Relaxed structures from a DFT study of the etch step (*O)Si(OH)3 + H3PO4(g) → *OH + Si(OH)3(OPO(OH)2)(g) (H3PO4 breaking the last Si-O back bond; once the site has reacted with 2 H2O) on amorphous SiO2 with 4.1 OH per nm²

They can include metastable forms, forms that only their symmetry keeps from distorting, and reference structures, such as a clean host or a free molecule. Many lattices were held, and may come from another functional. Learned potentials proposed many of the starting structures, and made any amorphous part.

A slab (19 H, 66 O, 1 P and 29 Si atoms), relaxed in r2SCAN+rVV10 with the first 34 atoms held:
115
Lattice="12.0481 0 0 -0.1842 12.0409 0 0 0 27.5" pbc="T T F"
H 6.495 8.504 6
H 1.397 2.37 6.221
H 5.891 4.253 6.189
H 11.44 11.547 6.235
O 0.269 11.591 6.618
O 0.771 2.226 6.933
O 8.161 3.645 7.092
H 10.633 4.226 7.212
Si 6.606 3.958 7.436
Si 6.571 8.685 7.449
Si 0.771 0.764 7.654
O 7.192 10.182 7.743
H 2.94 4.14 7.884
Si 9.444 3.98 8.027
O 5.941 2.668 8.148
O 7.549 7.546 8.092
O 5.076 8.57 8.086
O 2.237 0.405 8.21
O 6.488 5.182 8.481
O 9.145 0.083 8.704
O 11.695 0.874 8.784
O 9.067 5.368 8.81
O 3.884 10.753 8.875
O 9.703 2.679 8.951
Si 7.654 6.183 8.968
Si 7.948 10.878 9
Si 3.326 0.06 9.347
Si 10.2 1.178 9.301
Si 4.285 9.267 9.312
O 8.806 9.659 9.647
O 2.968 8.441 9.835
O 6.863 11.426 10.101
O 5.329 9.28 10.562
O 2.308 11.819 10.685
Si 2.937 4.226 9.351
O 2.903 5.832 9.455
O 4.48 1.15 9.645
Si 5.358 2.515 9.652
O 4.318 3.703 10.011
O 1.711 3.515 10.19
O 7.393 6.463 10.537
Si 2.856 6.999 10.533
O 6.678 2.693 10.563
O 10.228 1.052 10.909
Si 9.299 9.567 11.189
O 1.435 6.801 11.306
O 10.867 9.863 11.376
O 4.178 6.966 11.481
Si 1.248 3.192 11.727
Si 7.172 11.562 11.727
O 11.681 3.053 11.815
O 8.995 8.108 11.798
Si 4.987 8.339 11.862
Si 7.405 2.607 12.012
O 8.977 3.121 12.005
Si 7.718 7.136 11.96
O 8.503 10.692 12.02
Si 10.317 2.181 12.08
Si 2.084 0.231 12.173
O 7.622 1.011 12.245
O 1.992 1.853 12.29
O 0.425 11.693 12.366
O 6.413 7.947 12.478
O 1.686 4.504 12.634
O 4.967 1.614 12.748
Si 1.208 6.05 12.712
Si 11.638 10.366 12.698
O 3.95 9.137 12.809
O 6.102 10.95 12.802
H 4.57 0.75 12.91
O 6.517 3.372 13.133
O 8.085 6.047 13.091
O 0.563 9.131 13.099
H 5.857 4.96 13.287
O 11.77 6.14 13.346
O 2.905 11.553 13.272
O 10.43 1.424 13.497
O 5.337 5.66 13.789
O 2.08 7.014 13.755
O 10.67 10.829 13.913
Si 3.531 10.191 13.956
Si 5.448 2.294 14.202
Si 1.331 8.4 14.309
Si 6.327 10.688 14.421
Si 10.849 0.301 14.592
O 4.379 3.554 14.667
Si 8.477 6.08 14.658
H 2.972 6.25 14.745
O 7.222 9.334 14.727
Si 11.36 6.554 14.881
O 9.817 6.975 14.874
O 2.411 9.437 14.888
H 8.151 9.552 14.884
O 4.804 10.412 14.912
H 3.766 1.015 14.988
H 7.49 2.818 15.032
P 4.721 4.983 15.041
O 0.307 0.676 15.107
O 4.697 1.145 15.186
O 6.776 2.197 15.236
O 8.68 4.55 15.157
O 7.162 11.802 15.208
H 7.079 0.737 15.289
H 7.106 7.717 15.345
O 0.244 7.811 15.36
O 3.467 5.764 15.468
O 7.339 6.789 15.588
H 8.948 0.027 15.732
H 9.446 4.381 15.721
O 9.882 0.29 15.872
O 11.482 5.289 15.894
H 0.474 0.483 16.034
H 0.293 4.955 16.164
O 5.671 4.992 16.249
H 6.322 5.759 16.185

A slab (19 H, 66 O, 1 P and 29 Si atoms), relaxed in r2SCAN+rVV10 with the first 34 atoms held:
115
Lattice="12.0481 0 0 -0.1842 12.0409 0 0 0 27.5" pbc="T T F"
H 6.495 8.504 6
H 1.397 2.37 6.221
H 5.891 4.253 6.189
H 11.44 11.547 6.235
O 0.269 11.591 6.618
O 0.771 2.226 6.933
O 8.161 3.645 7.092
H 10.633 4.226 7.212
Si 6.606 3.958 7.436
Si 6.571 8.685 7.449
Si 0.771 0.764 7.654
O 7.192 10.182 7.743
H 2.94 4.14 7.884
Si 9.444 3.98 8.027
O 5.941 2.668 8.148
O 7.549 7.546 8.092
O 5.076 8.57 8.086
O 2.237 0.405 8.21
O 6.488 5.182 8.481
O 9.145 0.083 8.704
O 11.695 0.874 8.784
O 9.067 5.368 8.81
O 3.884 10.753 8.875
O 9.703 2.679 8.951
Si 7.654 6.183 8.968
Si 7.948 10.878 9
Si 3.326 0.06 9.347
Si 10.2 1.178 9.301
Si 4.285 9.267 9.312
O 8.806 9.659 9.647
O 2.968 8.441 9.835
O 6.863 11.426 10.101
O 5.329 9.28 10.562
O 2.308 11.819 10.685
Si 2.956 4.266 9.351
O 2.975 5.866 9.488
O 4.478 1.15 9.665
Si 5.358 2.517 9.652
O 4.32 3.701 10.003
O 1.72 3.589 10.192
O 7.352 6.46 10.533
Si 2.871 7.02 10.579
O 6.609 2.668 10.653
O 10.274 1.031 10.905
Si 9.264 9.523 11.196
O 1.447 6.802 11.333
O 10.821 9.877 11.379
O 4.156 7.04 11.574
Si 1.261 3.258 11.722
Si 7.165 11.559 11.715
O 11.705 3.081 11.777
O 8.997 8.046 11.764
O 9.044 3.132 11.896
Si 4.999 8.399 11.913
Si 10.363 2.193 12.041
Si 7.498 2.578 12.021
Si 7.692 7.108 11.967
Si 2.021 0.276 12.127
O 8.406 10.585 12.054
O 7.748 0.987 12.183
O 1.999 1.896 12.25
O 0.348 11.775 12.319
O 6.431 7.988 12.515
O 1.668 4.536 12.679
Si 11.606 10.419 12.673
Si 1.211 6.093 12.765
O 6.004 11.134 12.775
O 4.025 9.243 12.896
O 8.035 6.026 13.103
O 0.588 9.233 13.069
O 6.801 3.195 13.295
O 2.8 11.627 13.262
H 6.116 3.896 13.388
O 11.755 6.196 13.362
O 10.478 1.482 13.487
H 3.915 1.037 13.753
O 2.053 7.087 13.794
O 10.634 10.863 13.889
O 5.08 5.076 13.976
Si 3.465 10.304 13.974
O 4.335 1.838 14.093
Si 1.294 8.473 14.306
Si 6.173 11.075 14.413
Si 10.703 0.314 14.579
Si 8.374 6.169 14.681
O 9.736 7.064 14.826
H 3.194 6.651 14.928
Si 11.28 6.656 14.867
O 2.383 9.503 14.9
O 7.121 9.819 14.857
O 4.657 10.807 14.931
H 8.046 10.029 15.036
O 6.984 0.368 15.074
O 0.081 0.632 15.345
O 0.155 7.933 15.325
H 6.97 7.852 15.275
O 8.559 4.72 15.363
P 4.553 5.074 15.351
H 8.617 0.428 15.49
H 6.404 1.053 15.471
O 7.196 6.934 15.508
Si 3.953 2.235 15.608
O 9.56 0.249 15.702
H 1.905 1.282 15.665
O 3.621 3.853 15.681
O 3.704 6.338 15.709
H 9.401 4.556 15.802
O 11.404 5.422 15.921
O 2.701 1.415 16.203
H 0.218 5.123 16.224
H 0.077 0.35 16.267
H 6.288 5.69 16.387
O 5.282 1.985 16.53
O 5.609 4.986 16.515
H 5.686 2.777 16.908

A slab (19 H, 66 O, 1 P and 29 Si atoms), relaxed in r2SCAN+rVV10 with the first 34 atoms held:
115
Lattice="12.0481 0 0 -0.1842 12.0409 0 0 0 27.5" pbc="T T F"
H 6.495 8.504 6
H 1.397 2.37 6.221
H 5.891 4.253 6.189
H 11.44 11.547 6.235
O 0.269 11.591 6.618
O 0.771 2.226 6.933
O 8.161 3.645 7.092
H 10.633 4.226 7.212
Si 6.606 3.958 7.436
Si 6.571 8.685 7.449
Si 0.771 0.764 7.654
O 7.192 10.182 7.743
H 2.94 4.14 7.884
Si 9.444 3.98 8.027
O 5.941 2.668 8.148
O 7.549 7.546 8.092
O 5.076 8.57 8.086
O 2.237 0.405 8.21
O 6.488 5.182 8.481
O 9.145 0.083 8.704
O 11.695 0.874 8.784
O 9.067 5.368 8.81
O 3.884 10.753 8.875
O 9.703 2.679 8.951
Si 7.654 6.183 8.968
Si 7.948 10.878 9
Si 3.326 0.06 9.347
Si 10.2 1.178 9.301
Si 4.285 9.267 9.312
O 8.806 9.659 9.647
O 2.968 8.441 9.835
O 6.863 11.426 10.101
O 5.329 9.28 10.562
O 2.308 11.819 10.685
Si 2.928 4.262 9.345
O 2.943 5.86 9.497
Si 5.335 2.524 9.635
O 4.48 1.152 9.658
O 4.298 3.705 10.014
O 1.685 3.561 10.146
O 7.373 6.462 10.54
O 6.61 2.702 10.605
Si 2.839 7.023 10.583
O 10.247 1.027 10.904
Si 9.288 9.57 11.204
O 1.419 6.817 11.335
O 10.841 9.917 11.43
O 4.157 7.006 11.562
Si 1.268 3.235 11.695
Si 7.15 11.566 11.715
O 11.713 3.039 11.798
O 8.986 8.098 11.775
Si 7.507 2.606 11.947
O 9.043 3.141 11.874
Si 4.98 8.4 11.908
Si 10.357 2.181 12.043
Si 7.699 7.14 11.97
O 8.449 10.67 12.037
Si 2.083 0.271 12.157
O 7.635 1.024 12.204
O 2.054 1.899 12.195
O 0.398 11.785 12.384
O 6.413 7.993 12.503
O 1.684 4.538 12.599
Si 11.647 10.425 12.738
Si 1.199 6.086 12.774
O 6.011 11.076 12.762
H 4.473 5.23 12.887
O 3.977 9.22 12.859
O 6.771 3.426 13.117
O 8.021 6.082 13.136
O 0.575 9.198 13.132
O 2.835 11.602 13.278
O 11.746 6.127 13.383
O 10.364 1.477 13.487
O 4.501 4.777 13.74
O 2.07 7.039 13.783
O 4.711 2.064 13.857
Si 5.459 3.491 14.046
Si 3.458 10.27 13.979
O 10.704 10.897 13.968
H 3.796 1.946 14.221
Si 1.323 8.397 14.339
Si 6.159 11.106 14.406
Si 10.637 0.341 14.617
Si 8.288 6.383 14.724
H 6.055 1.179 14.843
O 9.744 7.1 14.833
H 2.995 4.769 14.854
Si 11.266 6.597 14.891
O 2.392 9.462 14.914
O 7.283 10.052 14.919
O 4.689 10.684 14.928
O 6.754 0.518 15.003
O 2.344 2.013 15.048
H 0.727 0.966 15.109
H 7.124 8.245 15.209
H 8.116 10.449 15.228
H 8.522 0.625 15.421
O 7.139 7.286 15.382
O 0.191 7.83 15.357
O 11.907 0.822 15.529
O 2.273 4.554 15.489
O 8.279 4.946 15.505
O 9.368 0.172 15.598
O 5.833 3.595 15.633
H 6.639 4.107 15.846
H 9.122 4.702 15.912
O 11.241 5.348 15.926
P 2.3 3.091 16.071
H -0.003 4.884 16.189
H 0.41 2.299 16.649
H 4.344 3.241 16.769
O 0.976 3.06 16.909
O 3.451 3.034 17.125

A slab (19 H, 66 O, 1 P and 29 Si atoms), relaxed in r2SCAN+rVV10 with the first 34 atoms held:
115
Lattice="12.0481 0 0 -0.1842 12.0409 0 0 0 27.5" pbc="T T F"
H 6.495 8.504 6
H 1.397 2.37 6.221
H 5.891 4.253 6.189
H 11.44 11.547 6.235
O 0.269 11.591 6.618
O 0.771 2.226 6.933
O 8.161 3.645 7.092
H 10.633 4.226 7.212
Si 6.606 3.958 7.436
Si 6.571 8.685 7.449
Si 0.771 0.764 7.654
O 7.192 10.182 7.743
H 2.94 4.14 7.884
Si 9.444 3.98 8.027
O 5.941 2.668 8.148
O 7.549 7.546 8.092
O 5.076 8.57 8.086
O 2.237 0.405 8.21
O 6.488 5.182 8.481
O 9.145 0.083 8.704
O 11.695 0.874 8.784
O 9.067 5.368 8.81
O 3.884 10.753 8.875
O 9.703 2.679 8.951
Si 7.654 6.183 8.968
Si 7.948 10.878 9
Si 3.326 0.06 9.347
Si 10.2 1.178 9.301
Si 4.285 9.267 9.312
O 8.806 9.659 9.647
O 2.968 8.441 9.835
O 6.863 11.426 10.101
O 5.329 9.28 10.562
O 2.308 11.819 10.685
Si 2.943 4.271 9.348
O 2.959 5.869 9.492
Si 5.339 2.521 9.637
O 4.481 1.149 9.658
O 4.31 3.705 10.007
O 1.703 3.585 10.167
O 7.361 6.469 10.528
O 6.624 2.685 10.598
Si 2.854 7.023 10.588
O 10.25 1.025 10.906
Si 9.272 9.559 11.206
O 1.437 6.808 11.349
O 10.82 9.916 11.436
O 4.157 7.029 11.567
Si 1.268 3.249 11.706
Si 7.142 11.567 11.717
O 11.709 3.064 11.77
O 8.985 8.086 11.781
Si 7.522 2.599 11.936
O 9.055 3.138 11.87
Si 4.988 8.397 11.912
Si 10.374 2.185 12.04
Si 7.701 7.118 11.958
Si 2.06 0.27 12.148
O 8.416 10.637 12.054
O 7.654 1.018 12.208
O 2.016 1.894 12.207
O 0.373 11.789 12.367
O 6.418 7.958 12.514
O 1.667 4.531 12.649
Si 11.62 10.439 12.739
Si 1.198 6.088 12.785
O 5.997 11.1 12.77
O 4.021 9.224 12.904
O 6.794 3.418 13.112
O 8.065 6.007 13.062
O 0.558 9.22 13.139
O 2.798 11.588 13.273
O 11.722 6.164 13.356
O 10.422 1.497 13.491
O 4.564 2.178 13.561
O 2.037 7.042 13.824
H 3.711 2.006 14.033
Si 3.441 10.28 13.988
O 10.665 10.921 13.963
Si 5.537 3.321 14.106
O 4.754 4.75 14.294
Si 1.288 8.412 14.347
Si 6.152 11.015 14.407
Si 10.72 0.38 14.64
H 5.272 5.522 14.575
Si 8.305 6.15 14.665
O 7.101 9.76 14.846
Si 11.245 6.591 14.875
O 9.682 6.996 14.876
O 2.378 9.46 14.922
H 8.054 9.915 14.856
O 4.654 10.75 14.947
H 0.873 0.959 15.012
O 6.999 0.288 15.08
O 2.442 1.942 15.069
H 3.039 4.718 15.122
H 6.872 7.806 15.156
H 6.53 1.128 15.252
O 7.01 6.859 15.336
O 0.122 7.862 15.343
O 8.414 4.678 15.359
H 8.634 0.378 15.52
O 0.025 0.784 15.461
O 6.082 2.846 15.604
O 2.263 4.442 15.661
H 9.291 4.462 15.707
O 9.581 0.362 15.763
H 6.871 3.345 15.886
O 11.329 5.321 15.882
H 0.139 4.923 16.076
P 2.349 2.946 16.16
H 0.491 2.07 16.669
H 4.416 2.795 16.796
O 1.047 2.817 17.004
O 3.526 2.872 17.193

A slab (19 H, 66 O, 1 P and 29 Si atoms), relaxed in r2SCAN+rVV10 with the first 34 atoms held:
115
Lattice="12.0481 0 0 -0.1842 12.0409 0 0 0 27.5" pbc="T T F"
H 6.495 8.504 6
H 1.397 2.37 6.221
H 5.891 4.253 6.189
H 11.44 11.547 6.235
O 0.269 11.591 6.618
O 0.771 2.226 6.933
O 8.161 3.645 7.092
H 10.633 4.226 7.212
Si 6.606 3.958 7.436
Si 6.571 8.685 7.449
Si 0.771 0.764 7.654
O 7.192 10.182 7.743
H 2.94 4.14 7.884
Si 9.444 3.98 8.027
O 5.941 2.668 8.148
O 7.549 7.546 8.092
O 5.076 8.57 8.086
O 2.237 0.405 8.21
O 6.488 5.182 8.481
O 9.145 0.083 8.704
O 11.695 0.874 8.784
O 9.067 5.368 8.81
O 3.884 10.753 8.875
O 9.703 2.679 8.951
Si 7.654 6.183 8.968
Si 7.948 10.878 9
Si 3.326 0.06 9.347
Si 10.2 1.178 9.301
Si 4.285 9.267 9.312
O 8.806 9.659 9.647
O 2.968 8.441 9.835
O 6.863 11.426 10.101
O 5.329 9.28 10.562
O 2.308 11.819 10.685
Si 2.941 4.256 9.357
O 2.953 5.854 9.494
Si 5.345 2.516 9.629
O 4.483 1.147 9.667
O 4.314 3.694 10.021
O 1.718 3.545 10.193
O 7.357 6.47 10.523
O 6.656 2.671 10.551
Si 2.855 7.018 10.583
O 10.23 1.033 10.906
Si 9.288 9.562 11.201
O 1.444 6.786 11.345
O 10.844 9.879 11.426
O 4.161 7.022 11.556
Si 1.281 3.229 11.739
Si 7.152 11.557 11.721
O 11.729 3.009 11.815
O 8.971 8.097 11.782
Si 7.492 2.596 11.928
O 9.03 3.128 11.911
Si 4.986 8.391 11.911
Si 7.698 7.119 11.951
O 8.462 10.673 12.037
Si 10.356 2.166 12.067
Si 2.067 0.249 12.166
O 7.584 1.02 12.228
O 2.099 1.897 12.28
O 0.377 11.772 12.305
O 6.411 7.943 12.515
O 1.706 4.517 12.66
Si 11.645 10.42 12.724
Si 1.227 6.078 12.792
O 6.039 11.032 12.782
O 4.019 9.217 12.899
O 6.624 3.416 13.009
O 8.077 5.997 13.039
O 0.601 9.217 13.129
O 11.748 6.138 13.347
O 2.829 11.589 13.281
H 3.779 2.443 13.414
O 10.353 1.466 13.503
O 2.064 7.042 13.813
O 10.693 10.896 13.945
Si 3.462 10.27 14.001
O 4.405 2.385 14.151
Si 5.691 3.38 14.317
Si 1.312 8.403 14.349
Si 6.211 10.918 14.42
Si 10.835 0.364 14.617
Si 8.371 6.141 14.63
O 5.115 4.857 14.685
O 9.704 7.051 14.827
O 7.097 9.606 14.838
H 5.717 5.6 14.912
Si 11.257 6.577 14.86
O 2.4 9.45 14.932
H 8.047 9.756 14.924
O 4.693 10.726 14.944
O 7.154 0.125 15.1
O 0.281 0.704 15.121
H 6.79 1.027 15.245
H 6.881 7.733 15.171
O 8.567 4.66 15.284
O 7.055 6.786 15.342
O 0.141 7.841 15.332
H 0.489 1.627 15.373
O 6.509 2.689 15.548
H 8.838 0.276 15.627
H 9.468 4.544 15.644
H 3.68 4.907 15.625
H 3.563 2.206 15.669
O 0.961 3.322 15.737
O 9.786 0.366 15.837
H 7.33 3.173 15.752
H 11.953 4.575 15.757
O 11.269 5.294 15.841
O 2.877 4.938 16.204
O 3.205 2.428 16.56
P 2.173 3.6 16.564
O 1.835 3.815 18.082
H 1.054 3.326 18.365

A slab (19 H, 66 O, 1 P and 29 Si atoms), relaxed in r2SCAN+rVV10 with the first 34 atoms held:
115
Lattice="12.0481 0 0 -0.1842 12.0409 0 0 0 27.5" pbc="T T F"
H 6.495 8.504 6
H 1.397 2.37 6.221
H 5.891 4.253 6.189
H 11.44 11.547 6.235
O 0.269 11.591 6.618
O 0.771 2.226 6.933
O 8.161 3.645 7.092
H 10.633 4.226 7.212
Si 6.606 3.958 7.436
Si 6.571 8.685 7.449
Si 0.771 0.764 7.654
O 7.192 10.182 7.743
H 2.94 4.14 7.884
Si 9.444 3.98 8.027
O 5.941 2.668 8.148
O 7.549 7.546 8.092
O 5.076 8.57 8.086
O 2.237 0.405 8.21
O 6.488 5.182 8.481
O 9.145 0.083 8.704
O 11.695 0.874 8.784
O 9.067 5.368 8.81
O 3.884 10.753 8.875
O 9.703 2.679 8.951
Si 7.654 6.183 8.968
Si 7.948 10.878 9
Si 3.326 0.06 9.347
Si 10.2 1.178 9.301
Si 4.285 9.267 9.312
O 8.806 9.659 9.647
O 2.968 8.441 9.835
O 6.863 11.426 10.101
O 5.329 9.28 10.562
O 2.308 11.819 10.685
Si 2.952 4.249 9.352
O 2.972 5.848 9.5
Si 5.35 2.512 9.636
O 4.478 1.151 9.658
O 4.326 3.701 10.024
O 1.729 3.522 10.167
O 7.364 6.45 10.542
O 6.641 2.669 10.582
Si 2.847 7.019 10.576
O 10.258 1.024 10.903
Si 9.275 9.55 11.203
O 1.419 6.797 11.304
O 10.831 9.879 11.41
O 4.155 7.018 11.573
Si 1.282 3.228 11.714
Si 7.153 11.571 11.716
O 11.733 3.033 11.789
O 9.075 3.154 11.845
O 8.986 8.073 11.767
Si 7.548 2.598 11.917
Si 4.983 8.413 11.917
Si 10.374 2.177 12.041
Si 7.695 7.127 11.973
O 8.416 10.629 12.042
Si 2.044 0.237 12.159
O 7.7 1.022 12.189
O 2.051 1.883 12.276
O 0.354 11.765 12.31
O 6.414 7.991 12.502
O 1.723 4.533 12.599
Si 1.205 6.078 12.747
Si 11.626 10.406 12.717
O 5.983 11.158 12.764
H 4.578 5.441 12.861
O 4.004 9.237 12.885
O 6.809 3.436 13.069
O 8.013 6.077 13.146
O 0.573 9.202 13.133
H 3.587 2.271 13.293
O 11.74 6.103 13.326
O 2.78 11.578 13.288
O 10.364 1.497 13.491
O 4.538 2.232 13.468
O 4.642 4.945 13.691
O 2.062 7.041 13.75
Si 5.419 3.523 13.868
O 10.652 10.871 13.916
Si 3.438 10.271 14.001
Si 1.306 8.381 14.335
Si 6.117 11.197 14.41
Si 10.675 0.322 14.585
Si 8.254 6.366 14.741
Si 11.283 6.511 14.861
O 9.75 6.983 14.894
O 2.392 9.425 14.923
O 7.249 10.14 14.902
O 4.654 10.76 14.938
O 6.751 0.6 15.008
H 3.382 5.123 14.961
H 6.103 1.288 15.21
H 7.156 8.294 15.175
H 8.086 10.54 15.204
O 0.003 0.653 15.348
O 0.17 7.779 15.329
H 8.572 0.655 15.401
H 0.354 1.563 15.396
O 1.142 3.26 15.372
O 7.149 7.339 15.37
O 5.734 3.381 15.474
H -0.068 4.457 15.521
O 8.119 4.935 15.531
O 9.39 0.159 15.564
H 6.51 3.907 15.759
H 8.951 4.566 15.849
O 2.875 5.111 15.805
O 11.409 5.21 15.823
P 2.204 3.78 16.28
H 4.24 3.038 16.388
O 3.321 2.731 16.561
H 0.8 4.616 17.648
O 1.648 4.149 17.702

A slab (14 H, 59 O and 28 Si atoms), relaxed in r2SCAN+rVV10 with the first 34 atoms held:
101
Lattice="12.0481 0 0 -0.1842 12.0409 0 0 0 27.5" pbc="T T F"
H 6.495 8.504 6
H 1.397 2.37 6.221
H 5.891 4.253 6.189
H 11.44 11.547 6.235
O 0.269 11.591 6.618
O 0.771 2.226 6.933
O 8.161 3.645 7.092
H 10.633 4.226 7.212
Si 6.606 3.958 7.436
Si 6.571 8.685 7.449
Si 0.771 0.764 7.654
O 7.192 10.182 7.743
H 2.94 4.14 7.884
Si 9.444 3.98 8.027
O 5.941 2.668 8.148
O 7.549 7.546 8.092
O 5.076 8.57 8.086
O 2.237 0.405 8.21
O 6.488 5.182 8.481
O 9.145 0.083 8.704
O 11.695 0.874 8.784
O 9.067 5.368 8.81
O 3.884 10.753 8.875
O 9.703 2.679 8.951
Si 7.654 6.183 8.968
Si 7.948 10.878 9
Si 3.326 0.06 9.347
Si 10.2 1.178 9.301
Si 4.285 9.267 9.312
O 8.806 9.659 9.647
O 2.968 8.441 9.835
O 6.863 11.426 10.101
O 5.329 9.28 10.562
O 2.308 11.819 10.685
Si 2.941 4.27 9.352
O 2.974 5.868 9.496
Si 5.345 2.521 9.649
O 4.485 1.148 9.661
O 4.31 3.702 10.002
O 1.706 3.588 10.19
O 7.345 6.468 10.527
Si 2.87 7.023 10.592
O 6.58 2.681 10.686
O 10.262 1.038 10.904
Si 9.285 9.524 11.193
O 1.456 6.793 11.352
O 10.838 9.89 11.368
O 4.17 7.041 11.577
Si 1.279 3.249 11.732
Si 7.157 11.522 11.709
O 11.719 3.051 11.814
O 9.019 8.04 11.751
O 9.045 3.14 11.914
Si 7.691 7.137 11.948
Si 4.992 8.416 11.922
Si 7.526 2.541 11.995
Si 2.053 0.278 12.149
Si 10.371 2.181 12.054
O 8.4 10.56 12.058
O 7.756 0.959 12.152
O 2.048 1.903 12.243
O 0.363 11.788 12.317
O 6.443 8.028 12.501
O 1.688 4.525 12.676
Si 11.656 10.406 12.66
Si 1.221 6.082 12.792
O 5.974 11.15 12.757
O 4.017 9.246 12.902
O 0.634 9.216 13.042
O 7.998 6.045 13.087
O 6.758 3.069 13.322
O 2.798 11.617 13.275
O 11.743 6.145 13.355
O 10.393 1.452 13.491
O 2.048 7.043 13.832
H 7.214 3.688 13.923
O 10.673 10.812 13.883
Si 3.442 10.303 13.985
Si 1.302 8.431 14.302
H 6.542 1.459 14.373
Si 6.105 11.224 14.402
Si 10.626 0.251 14.552
Si 8.237 6.28 14.68
O 6.734 0.666 14.908
Si 11.289 6.582 14.877
O 9.72 6.896 14.911
O 2.366 9.489 14.911
O 4.638 10.806 14.94
O 7.178 10.159 14.998
O 8.078 4.748 15.228
H 8.053 10.544 15.197
O 0.1 7.929 15.277
H 7.167 8.196 15.255
H 8.511 0.575 15.35
O 11.947 0.684 15.391
O 7.157 7.232 15.391
O 9.324 0.057 15.501
O 11.528 5.389 15.947
H 0.204 0.1 16.089
H 0.366 5.058 16.108
H 8.212 4.568 16.161

A free molecule (5 H, 7 O, 1 P and 1 Si atoms), relaxed in r2SCAN+rVV10:
14
pbc="F F F"
Si -0.395 -0.998 -0.709
O -1.376 -1.488 -1.892
H -1.013 -1.521 -2.779
O 1.129 -1.428 -1.028
H 1.765 -0.874 -0.543
O -0.974 -1.524 0.729
H -0.958 -2.466 0.91
P 0.396 1.324 0.637
O -0.482 0.643 -0.49
O 1.776 0.818 0.645
O -0.447 1.149 1.957
O 0.252 2.872 0.399
H -0.768 0.237 2.038
H 1.093 3.255 0.125

A free molecule (5 H, 7 O, 1 P and 1 Si atoms), relaxed in r2SCAN+rVV10:
14
pbc="F F F"
Si 1.051 0.999 0.113
O 1.804 0.982 1.545
H 1.909 1.821 1.996
O 1.794 0.098 -0.993
H 1.354 -0.755 -1.172
O 0.897 2.555 -0.314
H 0.639 2.754 -1.216
P -1.058 -1.023 -0.101
O -0.473 0.35 0.343
O -0.14 -1.869 -0.877
O -2.384 -0.567 -0.825
O -1.609 -1.714 1.214
H -2.812 -1.293 -1.294
H -0.973 -2.339 1.579
